Relaxed structures: I41/amd Sn(100) on I4/m Ti5Te4(100)

8 cells of Sn(100) on 4 of Ti5Te4(100), with [001] along [01-2]; the film is strained by +4.4% and −2.2% in the plane and −0.9% along its normal. The learned potential PET-MAD placed the film on the substrate, for up to three pairs of terminations. DFT then relaxed up to 6 Å on each side of the interface, with the rest of the substrate held and the rest of the film rigid, and the same atoms of each slab alone.

The interface (Sn64Te48Ti60), relaxed in r2SCAN+rVV10:
172
Lattice="7.4753 10.152 0 -7.4753 10.152 0 0 0 40.32" pbc="T T F"
Te 0.001 0.631 6.785
Te -3.737 10.783 6.785
Te 0.001 10.783 6.785
Te 3.739 10.783 6.785
Ti -5.608 9.086 7.959
Ti -1.871 9.086 7.959
Ti 1.867 9.086 7.959
Ti 5.605 9.086 7.959
Ti -5.606 11.84 8.565
Ti -1.868 11.84 8.565
Ti 1.87 11.84 8.565
Ti 5.607 11.84 8.565
Te -3.737 7.308 9.025
Te 0.001 7.308 9.025
Te 3.739 7.308 9.025
Te 0.001 17.46 9.025
Ti 0.003 0.004 9.711
Ti -3.735 10.156 9.711
Ti 0.003 10.156 9.711
Ti 3.741 10.156 9.711
Te 0.001 2.917 10.228
Te -3.737 13.069 10.228
Te 0.001 13.069 10.228
Te 3.739 13.069 10.228
Ti -5.604 8.23 10.932
Ti -1.866 8.23 10.932
Ti 1.872 8.23 10.932
Ti 5.609 8.23 10.932
Ti -5.603 11.449 11.554
Ti -1.865 11.449 11.554
Ti 1.873 11.449 11.554
Ti 5.61 11.449 11.554
Te -1.87 5.666 11.932
Te 1.867 5.666 11.932
Te -1.87 15.818 11.932
Te 1.867 15.818 11.932
Te -3.736 9.565 12.519
Te 0.002 9.565 12.519
Te 3.739 9.565 12.519
Te 0.002 19.717 12.519
Ti 0 3.826 12.858
Ti -3.738 13.978 12.858
Ti 0 13.978 12.858
Ti 3.738 13.978 12.858
Ti -3.738 6.969 13.501
Ti 0 6.969 13.501
Ti 3.738 6.969 13.501
Ti 0 17.121 13.501
Te -5.607 12.39 14.161
Te -1.869 12.39 14.161
Te 1.869 12.39 14.161
Te 5.607 12.39 14.161
Ti -1.869 5.076 14.751
Ti 1.869 5.076 14.751
Ti -1.869 15.228 14.751
Ti 1.869 15.228 14.751
Te -5.607 7.914 15.34
Te -1.869 7.914 15.34
Te 1.869 7.914 15.34
Te 5.606 7.914 15.34
Ti 0 3.183 16
Ti -3.738 13.335 16
Ti 0 13.335 16
Ti 3.738 13.335 16
Ti -3.738 6.326 16.643
Ti 0 6.326 16.643
Ti 3.738 6.326 16.643
Ti 0 16.478 16.643
Te 0.01 0.608 16.986
Te -3.743 10.779 17.029
Te -0.015 10.761 17
Te 3.739 10.772 17.007
Te -1.865 4.478 17.584
Te 1.865 4.483 17.585
Te -1.867 14.634 17.581
Te 1.865 14.632 17.58
Ti -5.6 8.877 17.916
Ti -1.895 8.879 17.924
Ti 1.86 8.892 17.912
Ti 5.605 8.895 17.91
Ti -5.635 12.08 18.634
Ti -1.86 12.076 18.639
Ti 1.846 12.057 18.624
Ti 5.648 12.057 18.627
Te -3.75 7.264 19.246
Te -0.003 7.276 19.209
Te 3.727 7.301 19.227
Te -0.022 17.432 19.214
Ti 0.011 0.078 19.773
Ti -3.745 10.197 19.822
Ti -0.018 10.228 19.796
Ti 3.727 10.253 19.798
Te -3.737 13.017 20.533
Te 3.721 13.027 20.468
Te -0.018 2.825 20.635
Te -0.003 12.993 20.559
Ti -5.664 8.517 20.806
Ti -1.838 8.501 20.811
Ti 1.829 8.549 20.796
Ti 5.599 8.568 20.791
Ti -5.502 11.324 21.83
Ti -1.964 11.357 21.887
Ti 1.876 11.486 22.026
Ti 5.483 11.451 21.979
Te -3.745 9.328 22.604
Te -0.008 9.5 22.593
Te 3.7 9.473 22.551
Te -0.039 19.698 22.558
Sn 3.475 13.115 23.843
Sn -0.795 12.786 24.078
Sn -4.93 12.212 24.588
Sn -0.001 3.896 24.813
Sn -3.229 14.844 24.792
Sn -2.662 5.41 24.924
Sn 1.692 6.445 24.983
Sn 5.739 11.507 25.052
Sn 0.642 15.167 25.089
Sn 1.572 11.271 25.212
Sn -4.896 7.374 25.336
Sn -1.493 17.328 25.26
Sn -0.844 8.02 25.405
Sn -2.479 10.588 25.406
Sn 3.512 8.909 25.584
Sn -6.747 9.77 25.581
Sn -4.314 13.337 27.39
Sn -0.966 2.743 27.7
Sn -3.344 4.588 27.717
Sn 0.909 5.231 27.654
Sn -2.486 15.863 27.799
Sn 0.378 9.627 27.892
Sn 2.301 12.281 27.915
Sn 0.019 14.202 27.856
Sn -3.72 9.066 27.96
Sn 4.663 10.348 28.045
Sn -0.581 18.428 28.049
Sn -1.818 11.748 28.083
Sn 1.869 16.685 28.128
Sn -1.493 7.045 28.169
Sn 2.692 7.686 28.202
Sn -6.096 10.977 28.224
Sn -0.152 3.827 30.908
Sn -2.305 5.965 30.898
Sn 1.716 6.365 30.908
Sn -4.825 7.634 30.908
Sn -0.436 8.504 30.898
Sn 3.585 8.903 30.908
Sn -6.977 9.773 30.898
Sn -2.956 10.172 30.908
Sn 1.433 11.041 30.898
Sn 5.454 11.441 30.908
Sn -5.108 12.31 30.898
Sn -1.087 12.71 30.908
Sn 3.302 13.579 30.898
Sn -3.239 14.848 30.898
Sn 0.782 15.248 30.908
Sn -1.371 17.386 30.898
Sn -0.979 2.7 33.642
Sn -3.337 4.571 33.626
Sn 0.89 5.239 33.642
Sn -1.469 7.109 33.626
Sn 2.758 7.777 33.642
Sn -3.782 9.046 33.642
Sn 0.4 9.647 33.626
Sn 4.627 10.315 33.642
Sn -6.141 10.916 33.626
Sn -1.914 11.584 33.642
Sn 2.269 12.185 33.626
Sn -4.272 13.454 33.626
Sn -0.045 14.121 33.642
Sn -2.403 15.992 33.626
Sn 1.824 16.66 33.642
Sn -0.534 18.53 33.626

The strained slab of I41/amd Sn(100) alone (Sn64), relaxed in r2SCAN+rVV10:
64
Lattice="7.4753 10.152 0 -7.4753 10.152 0 0 0 21.6" pbc="T T F"
Sn -0.085 3.923 6.579
Sn -2.408 5.843 6.572
Sn 1.784 6.461 6.578
Sn -4.756 7.731 6.578
Sn -0.539 8.382 6.572
Sn 3.654 8.999 6.579
Sn -7.079 9.652 6.572
Sn -2.887 10.27 6.578
Sn 1.33 10.919 6.571
Sn 5.522 11.537 6.579
Sn -5.21 12.189 6.569
Sn -1.018 12.808 6.579
Sn 3.199 13.457 6.572
Sn -3.343 14.725 6.573
Sn 0.852 15.346 6.579
Sn -1.473 17.264 6.575
Sn -1.514 7.057 9.35
Sn 0.355 9.594 9.35
Sn -6.186 10.863 9.347
Sn 2.224 12.132 9.349
Sn -4.318 13.401 9.348
Sn 4.093 14.67 9.35
Sn -0.973 2.714 9.356
Sn 0.895 5.253 9.355
Sn 2.765 7.791 9.356
Sn -3.777 9.059 9.356
Sn 4.633 10.328 9.357
Sn -1.909 11.597 9.356
Sn -0.039 14.135 9.356
Sn -2.448 15.939 9.351
Sn 1.83 16.673 9.356
Sn -0.579 18.477 9.35
Sn -0.173 3.807 12.278
Sn -2.326 5.945 12.268
Sn 1.695 6.345 12.278
Sn -4.846 7.614 12.278
Sn -0.457 8.483 12.268
Sn 3.564 8.883 12.278
Sn -6.998 9.752 12.268
Sn -2.977 10.152 12.278
Sn 1.412 11.021 12.268
Sn 5.433 11.421 12.278
Sn -5.129 12.29 12.268
Sn -1.108 12.69 12.278
Sn 3.281 13.559 12.268
Sn -3.26 14.828 12.268
Sn 0.761 15.228 12.278
Sn -1.391 17.366 12.268
Sn -1 2.68 15.012
Sn 0.869 5.218 15.012
Sn -1.49 7.089 14.995
Sn 2.737 7.756 15.012
Sn -3.803 9.025 15.012
Sn 0.379 9.627 14.995
Sn 4.606 10.294 15.012
Sn -6.162 10.896 14.995
Sn -1.935 11.563 15.012
Sn 2.248 12.165 14.995
Sn -4.293 13.434 14.995
Sn -0.066 14.101 15.012
Sn 4.117 14.703 14.995
Sn -2.424 15.972 14.995
Sn 1.803 16.639 15.012
Sn -0.555 18.51 14.995
